Relaxed structures: Bi(0001) on Ta2O5(110) (B-type pentoxide structure)

The metal film is strained to fit the substrate, and the learned potential PET-MAD placed it. DFT then relaxed the substrate's upper half and the film's two nearest planes, with the rest of the film rigid.

The strained film alone (36 Bi atoms), relaxed in r2SCAN+rVV10:
36
Lattice="3.9437 6.6522 0 -12.593 6.6522 0 0 0 31.6544" pbc="T T F"
Bi -1.082 2.221 16.242
Bi -5.296 4.431 16.241
Bi -1.228 6.663 16.215
Bi -9.503 6.666 16.27
Bi -5.413 8.921 16.296
Bi -9.616 11.073 16.291
Bi -2.566 4.424 17.816
Bi -6.762 6.634 17.823
Bi 1.476 6.647 17.823
Bi -10.978 8.846 17.871
Bi -2.674 8.85 17.85
Bi -6.894 11.093 17.882
Bi -4.081 2.169 20.245
Bi -8.279 4.386 20.245
Bi -0.011 4.386 20.245
Bi -12.477 6.604 20.245
Bi -4.208 6.604 20.245
Bi -8.406 8.821 20.245
Bi -1.325 2.169 21.858
Bi -5.523 4.386 21.858
Bi -9.721 6.604 21.858
Bi -1.452 6.604 21.858
Bi -5.65 8.821 21.858
Bi -9.848 11.039 21.858
Bi -2.767 4.386 24.256
Bi -6.964 6.604 24.256
Bi 1.304 6.604 24.256
Bi -11.162 8.821 24.256
Bi -2.894 8.821 24.256
Bi -7.091 11.039 24.256
Bi -4.081 2.169 25.869
Bi -8.279 4.386 25.869
Bi -0.011 4.386 25.869
Bi -12.477 6.604 25.869
Bi -4.208 6.604 25.869
Bi -8.406 8.821 25.869

The substrate's slab alone (60 O and 24 Ta atoms), relaxed in r2SCAN+rVV10:
84
Lattice="3.9437 6.6522 0 -12.593 6.6522 0 0 0 31.6544" pbc="T T F"
O -5.786 4.627 5.5
O -0.274 4.627 5.5
O -7.355 11.279 5.5
O 0.276 0.993 5.628
O -6.804 7.646 5.628
O -1.292 7.646 5.628
Ta -5.298 2.833 6.097
Ta 0.214 2.833 6.097
Ta -6.867 9.485 6.097
O -9.869 7.229 6.55
O -4.356 7.229 6.55
O 1.156 7.229 6.55
O -3.614 3.075 6.663
Ta -11.517 6.116 6.748
Ta -6.005 6.116 6.748
Ta -0.492 6.116 6.748
O -10.694 9.727 6.663
O -5.182 9.727 6.663
O -0.954 2.713 7.479
O -8.035 9.365 7.479
O -2.522 9.365 7.479
O -7.519 5.5 7.644
O -2.007 5.5 7.644
O -9.088 12.152 7.644
Ta -2.618 1.831 7.968
Ta -9.698 8.483 7.968
Ta -4.186 8.483 7.968
O -4.816 5.204 8.106
O 0.696 5.204 8.106
O -6.385 11.856 8.106
O -11.501 7.617 8.439
O -5.989 7.617 8.439
O -0.476 7.617 8.439
O -8.711 7.279 9.082
O -3.198 7.279 9.082
O 2.314 7.279 9.082
O -2.947 3.295 9.241
Ta -8.822 5.169 9.203
Ta -3.31 5.169 9.203
Ta 2.202 5.169 9.203
O -10.027 9.947 9.241
O -4.515 9.947 9.241
Ta 0.146 1.119 10.227
O -0.124 2.958 10.177
O -7.017 5.627 10.222
O -1.505 5.627 10.222
Ta -6.935 7.772 10.227
Ta -1.423 7.772 10.227
O -7.204 9.61 10.177
O -1.692 9.61 10.177
O -8.586 12.279 10.222
O -9.744 5.306 10.94
O -4.231 5.306 10.94
O 1.281 5.306 10.94
O -10.91 7.715 11.292
O -5.398 7.715 11.292
O 0.114 7.715 11.292
Ta -6.041 4.467 11.387
Ta -0.528 4.467 11.387
Ta -7.609 11.119 11.387
O -1.121 0.755 11.743
O -8.201 7.407 11.743
O -2.689 7.407 11.743
O -2.182 3.564 11.882
O -9.263 10.216 11.882
O -3.751 10.216 11.882
Ta -9.74 6.797 12.632
Ta -4.228 6.796 12.632
Ta 1.285 6.796 12.632
O -5.045 3.209 12.716
O 0.467 3.209 12.716
O -6.614 9.861 12.716
O -5.882 5.695 12.822
O -0.37 5.695 12.822
O -7.45 12.347 12.822
Ta -3.355 3.432 13.263
Ta -10.436 10.085 13.263
Ta -4.924 10.085 13.263
O -8.937 5.272 13.745
O -3.425 5.272 13.745
O 2.087 5.272 13.744
O -2.87 1.638 13.87
O -9.95 8.291 13.87
O -4.438 8.291 13.87

The strained film alone (36 Bi atoms), relaxed in r2SCAN+rVV10:
36
Lattice="3.9437 6.6522 0 -12.593 6.6522 0 0 0 31.6544" pbc="T T F"
Bi -0.954 2.142 15.83
Bi -5.152 4.359 15.83
Bi -9.349 6.576 15.83
Bi -1.081 6.576 15.83
Bi -5.279 8.794 15.83
Bi -9.476 11.011 15.83
Bi -2.431 4.336 17.409
Bi -6.629 6.553 17.409
Bi 1.64 6.553 17.409
Bi -10.826 8.771 17.409
Bi -2.558 8.771 17.409
Bi -6.755 10.988 17.409
Bi 0.103 4.289 19.841
Bi -4.094 6.506 19.841
Bi -8.292 8.724 19.841
Bi -0.024 8.724 19.841
Bi -4.221 10.941 19.841
Bi -8.419 13.158 19.841
Bi -1.211 2.071 21.453
Bi -5.409 4.289 21.453
Bi -9.607 6.506 21.453
Bi -1.338 6.506 21.453
Bi -5.536 8.724 21.453
Bi -9.734 10.941 21.453
Bi -2.653 4.289 23.852
Bi -6.85 6.506 23.852
Bi 1.418 6.506 23.852
Bi -11.048 8.724 23.852
Bi -2.78 8.724 23.852
Bi -6.977 10.941 23.852
Bi 0.103 4.289 25.465
Bi -4.094 6.506 25.465
Bi -8.292 8.724 25.465
Bi -0.024 8.724 25.465
Bi -4.221 10.941 25.465
Bi -8.419 13.158 25.465
